Relaxed structures from a DFT study of the aqueous equilibrium [FeCl3(H2O)3]⁻ + Cl⁻ ⇌ [FeCl4]²⁻ + 3 H2O

They can include metastable forms and fragments. Learned potentials proposed many of the starting structures.

A dissolved species (4 Cl and 1 Fe atoms, charge -2, quintet), relaxed in B3LYP-D4 in a continuum of water:
5
pbc="F F F"
Fe -0.001 0 0
Cl -1.663 1.503 0.732
Cl -0.894 -1.12 -1.873
Cl 0.574 -1.52 1.708
Cl 1.985 1.137 -0.568

A dissolved species with 12 outer waters (4 Cl, 1 Fe, 24 H and 12 O atoms, charge -2, quintet), relaxed in B3LYP-D4 in a continuum of water:
41
pbc="F F F"
Fe -1.254 -0.533 -0.767
Cl -3.38 -1.181 0.033
Cl -1.296 -0.772 -3.112
Cl 0.294 -2.004 0.246
Cl -0.679 1.703 -0.37
O -3.742 2.071 0.682
H -3.953 1.137 0.501
H -2.845 2.167 0.305
O 1.009 -3.04 -2.782
H 0.913 -2.986 -1.812
H 0.343 -2.397 -3.098
O 0.923 1.47 -3.767
H 0.212 0.813 -3.618
H 1.21 1.314 -4.68
O -2.919 1.835 3.367
H -3.267 1.994 2.46
H -1.942 1.843 3.248
O 2.922 0.604 -2.016
H 2.219 0.934 -2.621
H 3.155 -0.284 -2.374
O -0.306 -1.119 3.328
H -0.077 -1.483 2.452
H -1.295 -1.142 3.351
O 5.097 2.261 -2.103
H 4.311 1.657 -2.101
H 5.359 2.318 -3.033
O 3.509 -1.911 -3.035
H 3.741 -1.857 -3.975
H 2.619 -2.342 -3.015
O -3.059 -0.933 3.284
H -3.214 -1.081 2.331
H -3.084 0.052 3.374
O -0.162 1.571 2.84
H -0.139 0.598 3.034
H -0.229 1.623 1.866
O 2.092 2.866 3.768
H 1.781 3.433 4.49
H 1.28 2.407 3.445
O -2.129 -4.264 -0.084
H -2.75 -3.513 -0.083
H -1.267 -3.828 0.041

A dissolved species with 12 outer waters (4 Cl, 1 Fe, 24 H and 12 O atoms, charge -2, quintet), relaxed in B3LYP-D4 in a continuum of water:
41
pbc="F F F"
Fe -0.006 -1.706 -0.742
Cl -1.659 -1.183 0.879
Cl -1.311 -2.416 -2.556
Cl 1.47 -3.155 0.355
Cl 1.411 -0.047 -1.668
O 2.396 1.37 1.041
H 2.185 1.058 0.139
H 2.725 0.553 1.493
O -1.522 5.699 0.852
H -0.596 5.972 0.769
H -1.516 4.731 0.652
O 0.964 -0.486 4.101
H 0.494 -1.321 3.871
H 0.527 0.201 3.557
O 3.039 -0.987 2.327
H 2.633 -1.644 1.729
H 2.356 -0.842 3.026
O 3.265 -2.372 -3.132
H 2.798 -1.641 -2.689
H 2.556 -3.032 -3.307
O -3.662 1.173 -0.151
H -3.015 1.892 0.049
H -3.252 0.389 0.258
O -1.598 3.004 0.306
H -1.202 2.805 -0.58
H -1.056 2.499 0.956
O -0.138 1.384 2.104
H -0.555 0.588 1.717
H 0.769 1.41 1.705
O -2.794 0.598 -2.733
H -3.186 0.752 -1.839
H -2.394 -0.29 -2.683
O -0.703 2.347 -2.214
H -1.447 1.754 -2.484
H 0.037 1.725 -2.076
O -0.216 -2.877 3.213
H -0.889 -2.451 2.647
H 0.446 -3.171 2.56
O 1.187 -4.207 -3.589
H 0.39 -3.701 -3.329
H 1.069 -4.375 -4.537
